Relaxed structures: Fm-3m BaF2(110) on Pnma ScAlO3(001)

3 cells of BaF2(110) on 2 of ScAlO3(001), with [1-1-2] along [010]; the film is strained by −2.0% and −4.7% in the plane and +3.3% along its normal. The learned potential PET-MAD placed the film on the substrate, for up to three pairs of terminations. DFT then relaxed up to 6 Å on each side of the interface, with the rest of the substrate held and the rest of the film rigid, and the same atoms of each slab alone.

The interface (32 Al, 27 Ba, 54 F, 96 O and 32 Sc atoms), relaxed in r2SCAN+rVV10:
241
Lattice="0 7.1831 0 -10.4471 0 0 0 0 53.76" pbc="T T F"
O -9.596 3.776 7.234
O -4.373 3.776 7.234
O -9.599 7 7.234
O -4.376 7 7.234
O -8.007 1.795 7.537
O -2.783 1.795 7.537
Sc -5.337 5.388 7.912
Sc -0.114 5.388 7.912
Sc -10.104 1.795 7.965
Sc -4.88 1.795 7.965
Al -7.958 0.04 8.086
Al -2.734 0.04 8.086
Al -7.958 3.551 8.086
Al -2.734 3.551 8.086
O -7.473 5.387 8.104
O -2.249 5.387 8.104
O -6.29 0.437 8.977
O -1.067 0.437 8.977
O -6.289 3.155 8.976
O -1.066 3.155 8.976
O -8.821 0.362 9.667
O -3.597 0.362 9.667
O -8.818 3.233 9.669
O -3.594 3.233 9.669
O -10.2 5.387 9.908
O -4.976 5.387 9.908
Sc -7.463 1.796 10.373
Sc -2.239 1.796 10.373
Al -5.241 0.008 10.496
Al -0.017 0.008 10.496
Al -5.241 3.584 10.496
Al -0.018 3.584 10.496
Sc -8.224 5.386 10.678
Sc -3.001 5.386 10.678
O -5.457 1.796 11.101
O -0.234 1.796 11.101
O -6.808 4.054 11.465
O -1.584 4.054 11.465
O -6.808 6.722 11.464
O -1.584 6.722 11.464
O -9.431 4.051 12.041
O -4.208 4.051 12.041
O -9.432 6.725 12.041
O -4.208 6.725 12.041
O -8.06 1.796 12.391
O -2.837 1.796 12.391
Sc -5.588 5.387 12.873
Sc -0.365 5.387 12.873
Al -7.835 0 12.976
Al -2.612 0 12.976
Al -7.835 3.592 12.976
Al -2.612 3.592 12.976
Sc -10.082 1.796 13.08
Sc -4.859 1.796 13.08
O -7.61 5.387 13.562
O -2.387 5.387 13.562
O -6.241 0.435 13.917
O -1.018 0.435 13.917
O -6.241 3.157 13.917
O -1.018 3.157 13.917
O -8.853 0.435 14.498
O -3.63 0.435 14.498
O -8.853 3.157 14.498
O -3.63 3.157 14.498
O -10.222 5.387 14.854
O -4.999 5.387 14.854
Sc -7.47 1.796 15.335
Sc -2.247 1.796 15.335
Al -5.223 0 15.439
Al 0 0 15.439
Al -5.223 3.592 15.439
Al 0 3.592 15.439
Sc -8.2 5.387 15.543
Sc -2.977 5.387 15.543
O -5.449 1.796 16.024
O -0.225 1.796 16.024
O -6.817 4.026 16.38
O -1.594 4.026 16.38
O -6.817 6.748 16.38
O -1.594 6.748 16.38
O -9.429 4.026 16.961
O -4.206 4.026 16.961
O -9.429 6.748 16.961
O -4.206 6.748 16.961
O -8.06 1.796 17.317
O -2.837 1.796 17.317
Sc -5.588 5.387 17.798
Sc -0.365 5.387 17.798
Al -7.835 0 17.902
Al -2.612 0 17.902
Al -7.835 3.592 17.902
Al -2.612 3.592 17.902
Sc -10.082 1.796 18.006
Sc -4.859 1.796 18.006
O -7.61 5.387 18.487
O -2.387 5.387 18.487
O -6.241 0.435 18.843
O -1.018 0.435 18.843
O -6.241 3.157 18.843
O -1.018 3.157 18.843
O -8.853 0.435 19.424
O -3.63 0.435 19.424
O -8.853 3.157 19.424
O -3.63 3.157 19.424
O -10.222 5.387 19.78
O -4.999 5.387 19.78
Sc -7.47 1.796 20.261
Sc -2.247 1.796 20.261
Al -5.223 0 20.365
Al 0 0 20.365
Al -5.223 3.592 20.365
Al 0 3.592 20.365
Sc -8.2 5.387 20.469
Sc -2.977 5.387 20.469
O -5.449 1.796 20.95
O -0.225 1.796 20.95
O -6.818 4.036 21.319
O -1.62 4.032 21.264
O -6.81 6.734 21.315
O -1.619 6.751 21.256
O -9.412 4.038 21.877
O -4.221 4.024 21.917
O -9.396 6.708 21.87
O -4.217 6.769 21.912
O -2.847 1.803 22.25
O -8.078 1.777 22.256
Sc -5.589 5.396 22.706
Sc -0.366 5.386 22.717
Al -2.588 0.041 22.831
Al -2.619 3.572 22.847
Al -7.848 7.162 22.829
Sc -10.083 1.835 22.917
Sc -4.832 1.762 22.924
Al -7.862 3.597 22.853
O -2.389 5.405 23.365
O -7.574 5.379 23.454
O -0.913 0.331 23.55
O -0.962 3.297 23.583
O -6.218 0.427 23.742
O -6.26 3.086 23.711
O -8.849 0.402 24.443
O -3.594 0.411 24.424
O -8.906 3.101 24.378
O -3.615 3.179 24.462
O -5.007 5.335 24.801
O -10.14 5.391 24.867
Al -0.128 0.062 25.124
Sc -7.387 1.749 25.155
Al -5.358 3.56 25.206
Al -0.172 3.592 25.151
Sc -2.875 5.447 25.285
Al -5.231 7.161 25.3
Sc -7.998 5.522 25.488
Sc -2.384 1.823 25.805
O -0.306 1.84 25.757
O -5.3 1.834 25.908
O -6.978 3.82 26.124
O -1.614 6.906 26.084
O -1.701 3.998 26.162
O -6.84 7.016 26.171
F -4.145 6.496 26.818
F -9.138 5.634 27.348
F -2.71 1.708 27.825
Ba -1.217 5.732 28.259
Ba -5.176 1.084 28.44
Ba -8.15 3.55 28.542
F -7.703 1.112 28.747
F -5.582 3.57 28.771
F -0.191 3.599 28.911
Ba -1.412 2.291 30.645
F -2.352 4.796 30.617
F -0.528 6.999 30.556
F -4.006 2.124 30.784
F -7.529 4.655 30.835
F -5.732 7.025 30.774
Ba -8.371 7.103 30.847
F -9.242 2.296 30.937
Ba -4.893 4.584 30.91
F -7.484 1.011 33.046
Ba -4.864 1.049 33.031
F -2.242 1.121 32.992
F -0.612 3.426 32.978
F -9.271 5.929 33.049
Ba -1.409 5.87 32.965
Ba -8.415 3.466 33.057
F -5.775 3.486 33.069
F -4 5.793 33.079
F -4.03 2.219 35.286
F -9.242 2.316 35.287
Ba -1.412 2.266 35.286
F -7.512 4.613 35.286
Ba -4.894 4.66 35.286
F -2.277 4.71 35.287
F -0.548 7.008 35.286
Ba -8.377 7.055 35.286
F -5.76 7.104 35.287
F -7.512 1.022 37.533
Ba -4.894 1.069 37.533
F -2.277 1.118 37.534
F -0.548 3.416 37.533
Ba -8.377 3.463 37.533
F -5.76 3.513 37.534
F -4.03 5.81 37.533
F -9.242 5.907 37.534
Ba -1.412 5.857 37.533
F -4.03 2.219 39.781
F -9.242 2.316 39.781
Ba -1.412 2.266 39.78
F -7.512 4.613 39.781
Ba -4.894 4.66 39.78
F -2.277 4.71 39.781
F -0.548 7.008 39.781
Ba -8.377 7.055 39.78
F -5.76 7.104 39.781
F -7.513 1.015 42.046
Ba -4.895 1.069 42.021
F -2.274 1.128 42.045
F -0.549 3.409 42.046
Ba -8.377 3.463 42.021
F -5.757 3.522 42.045
F -4.031 5.804 42.046
F -9.239 5.917 42.045
Ba -1.413 5.858 42.021
F -4.038 2.209 44.28
F -9.232 2.329 44.282
Ba -1.412 2.267 44.34
F -7.521 4.603 44.28
Ba -4.895 4.661 44.34
F -2.268 4.723 44.282
F -0.556 6.997 44.28
Ba -8.377 7.055 44.34
F -5.75 7.118 44.282
Ba -4.894 1.068 46.426
Ba -8.377 3.462 46.426
Ba -1.412 5.857 46.426
F -7.456 1.079 46.505
F -2.333 1.057 46.495
F -5.816 3.452 46.495
F -0.491 3.474 46.505
F -9.298 5.846 46.495
F -3.973 5.868 46.505

The strained slab of Fm-3m BaF2(110) alone (27 Ba and 54 F atoms), relaxed in r2SCAN+rVV10:
81
Lattice="0 7.1831 0 -10.4471 0 0 0 0 32" pbc="T T F"
F -7.442 1.099 7.027
F -2.321 1.076 7.036
F -5.804 3.471 7.036
F -0.479 3.495 7.028
F -9.286 5.864 7.036
F -3.961 5.889 7.028
Ba -4.88 1.089 7.107
Ba -8.364 3.481 7.106
Ba -1.4 5.876 7.107
Ba -1.4 2.286 9.193
Ba -4.882 4.682 9.191
Ba -8.365 7.074 9.191
F -4.026 2.23 9.254
F -9.22 2.348 9.251
F -7.508 4.622 9.253
F -2.256 4.743 9.253
F -0.543 7.017 9.254
F -5.738 7.138 9.252
F -7.5 1.034 11.491
Ba -4.882 1.089 11.514
F -2.262 1.147 11.49
F -0.536 3.429 11.49
Ba -8.364 3.483 11.514
F -5.744 3.541 11.491
F -4.018 5.824 11.489
F -9.226 5.936 11.49
Ba -1.399 5.877 11.514
F -4.017 2.238 13.754
F -9.229 2.335 13.754
Ba -1.399 2.286 13.753
F -7.5 4.633 13.754
Ba -4.882 4.68 13.753
F -2.265 4.73 13.754
F -0.535 7.027 13.754
Ba -8.364 7.074 13.753
F -5.747 7.124 13.754
F -7.5 1.041 16.001
Ba -4.882 1.088 16
F -2.265 1.138 16.001
F -0.535 3.436 16.001
Ba -8.364 3.483 16
F -5.747 3.533 16.001
F -4.017 5.83 16.001
F -9.229 5.927 16.001
Ba -1.399 5.877 16
F -4.017 2.238 18.248
F -9.229 2.335 18.248
Ba -1.399 2.286 18.248
F -7.5 4.633 18.248
Ba -4.882 4.68 18.248
F -2.265 4.73 18.248
F -0.535 7.027 18.248
Ba -8.364 7.074 18.248
F -5.747 7.124 18.248
F -7.5 1.034 20.513
Ba -4.882 1.089 20.488
F -2.261 1.148 20.513
F -0.536 3.429 20.513
Ba -8.364 3.483 20.488
F -5.744 3.542 20.513
F -4.018 5.823 20.513
F -9.226 5.937 20.513
Ba -1.4 5.878 20.488
F -4.026 2.228 22.747
F -9.22 2.348 22.749
F -7.508 4.623 22.747
F -2.255 4.743 22.749
F -0.543 7.017 22.747
F -5.737 7.137 22.749
Ba -1.399 2.286 22.808
Ba -4.882 4.681 22.808
Ba -8.364 7.075 22.808
Ba -4.881 1.088 24.893
Ba -8.364 3.482 24.893
Ba -1.399 5.876 24.893
F -7.443 1.099 24.973
F -2.321 1.077 24.963
F -5.803 3.471 24.963
F -0.478 3.493 24.973
F -9.285 5.866 24.963
F -3.96 5.888 24.973
